Relaxed surfaces of CoAsSb (P21/c)

Miller indices refer to the conventional cell with roughly a = 6.2 Å, b = 6.1 Å, c = 6.2 Å, beta = 116.8°. A slab's termination, or an adsorbate's site, needn't be the most stable one. Unless it was free, the lattice is the bulk crystal's, which may come from another functional.

A (100) slab (8 As, 8 Co and 8 Sb atoms), relaxed in r2SCAN+rVV10:
24
Lattice="6.0867 0 0 0 6.1894 0 0 0 23.6606" pbc="T T F"
Sb 3.876 1.599 7.204
Sb 5.254 4.694 7.204
Co 0.024 2.504 7.963
Co 3.02 5.599 7.963
As 0.872 0.359 8.136
As 2.171 3.453 8.136
As 3.925 0.12 9.894
As 5.205 3.215 9.894
Co 6.038 1.051 10.218
Co 3.092 4.146 10.218
Sb 2.231 1.872 10.997
Sb 0.812 4.967 10.997
Sb 5.275 1.223 12.664
Sb 3.855 4.317 12.664
Co 2.995 2.044 13.442
Co 0.048 5.139 13.442
As 0.882 2.975 13.767
As 2.162 6.069 13.767
As 3.915 2.736 15.524
As 5.215 5.831 15.524
Co 3.067 0.591 15.698
Co 6.063 3.685 15.698
Sb 0.832 1.496 16.457
Sb 2.211 4.591 16.457

A (100) slab with H added as an adsorbate (8 As, 8 Co, 1 H and 8 Sb atoms), relaxed in r2SCAN+rVV10 with the first 14 atoms held:
25
Lattice="6.0867 0 0 0 6.1894 0 0 0 23.6606" pbc="T T F"
Sb 3.876 1.599 5.954
Sb 5.254 4.694 5.954
Co 0.024 2.504 6.713
Co 3.02 5.599 6.713
As 0.872 0.359 6.886
As 2.171 3.453 6.886
As 3.925 0.12 8.644
As 5.205 3.215 8.644
Co 6.038 1.051 8.968
Co 3.092 4.146 8.968
Sb 2.231 1.872 9.747
Sb 0.812 4.967 9.747
Sb 5.275 1.223 11.414
Sb 3.855 4.317 11.414
Co 2.995 2.049 12.176
Co 0.056 5.139 12.191
As 0.875 2.969 12.521
As 2.174 6.078 12.523
As 3.911 2.793 14.249
As 5.233 5.889 14.241
Co 6.055 3.721 14.445
Co 3.102 0.698 14.517
Sb 2.167 4.637 15.126
Sb 0.808 1.53 15.263
H 3.539 0.962 15.907

A (100) slab with H added as an adsorbate (8 As, 8 Co, 1 H and 8 Sb atoms), relaxed in r2SCAN+rVV10 with the first 14 atoms held:
25
Lattice="6.0867 0 0 0 6.1894 0 0 0 23.6606" pbc="T T F"
Sb 3.876 1.599 5.954
Sb 5.254 4.694 5.954
Co 0.024 2.504 6.713
Co 3.02 5.599 6.713
As 0.872 0.359 6.886
As 2.171 3.453 6.886
As 3.925 0.12 8.644
As 5.205 3.215 8.644
Co 6.038 1.051 8.968
Co 3.092 4.146 8.968
Sb 2.231 1.872 9.747
Sb 0.812 4.967 9.747
Sb 5.275 1.223 11.414
Sb 3.855 4.317 11.414
Co 2.993 2.039 12.207
Co 0.051 5.137 12.173
As 0.891 3.001 12.494
As 2.166 6.063 12.507
As 5.19 5.771 14.242
As 3.916 2.678 14.331
Co 6.06 3.628 14.446
Co 3.067 0.516 14.467
Sb 0.817 1.389 15.229
Sb 2.184 4.518 15.225
H 0.427 1.245 16.895

A (100) slab (8 As, 8 Co and 8 Sb atoms), relaxed in HSE06+D4 with the first 14 atoms held:
24
Lattice="6.0867 0 0 0 6.1894 0 0 0 23.6606" pbc="T T F"
Sb 3.876 1.599 5.954
Sb 5.254 4.694 5.954
Co 0.024 2.504 6.713
Co 3.02 5.599 6.713
As 0.872 0.359 6.886
As 2.171 3.453 6.886
As 3.925 0.12 8.644
As 5.205 3.215 8.644
Co 6.038 1.051 8.968
Co 3.092 4.146 8.968
Sb 2.231 1.872 9.747
Sb 0.812 4.967 9.747
Sb 5.275 1.223 11.414
Sb 3.855 4.317 11.414
Co 2.997 2.056 12.151
Co 0.047 5.15 12.151
As 0.873 2.99 12.441
As 2.17 6.084 12.441
As 3.914 2.803 14.186
As 5.216 5.898 14.186
Co 3.07 0.667 14.381
Co 6.06 3.762 14.381
Sb 0.824 1.577 15.047
Sb 2.22 4.672 15.047

A (100) slab with H added as an adsorbate (8 As, 8 Co, 1 H and 8 Sb atoms), relaxed in HSE06+D4 with the first 14 atoms held:
25
Lattice="6.0867 0 0 0 6.1894 0 0 0 23.6606" pbc="T T F"
Sb 3.876 1.599 5.954
Sb 5.254 4.694 5.954
Co 0.024 2.504 6.713
Co 3.02 5.599 6.713
As 0.872 0.359 6.886
As 2.171 3.453 6.886
As 3.925 0.12 8.644
As 5.205 3.215 8.644
Co 6.038 1.051 8.968
Co 3.092 4.146 8.968
Sb 2.231 1.872 9.747
Sb 0.812 4.967 9.747
Sb 5.275 1.223 11.414
Sb 3.855 4.317 11.414
Co 2.998 2.071 12.123
Co 0.051 5.146 12.149
As 0.865 2.987 12.447
As 2.179 6.093 12.446
As 3.906 2.829 14.177
As 5.221 5.929 14.173
Co 3.1 0.738 14.443
Co 6.04 3.772 14.378
Sb 2.167 4.681 14.953
Sb 0.813 1.589 15.086
H 3.519 0.985 15.826
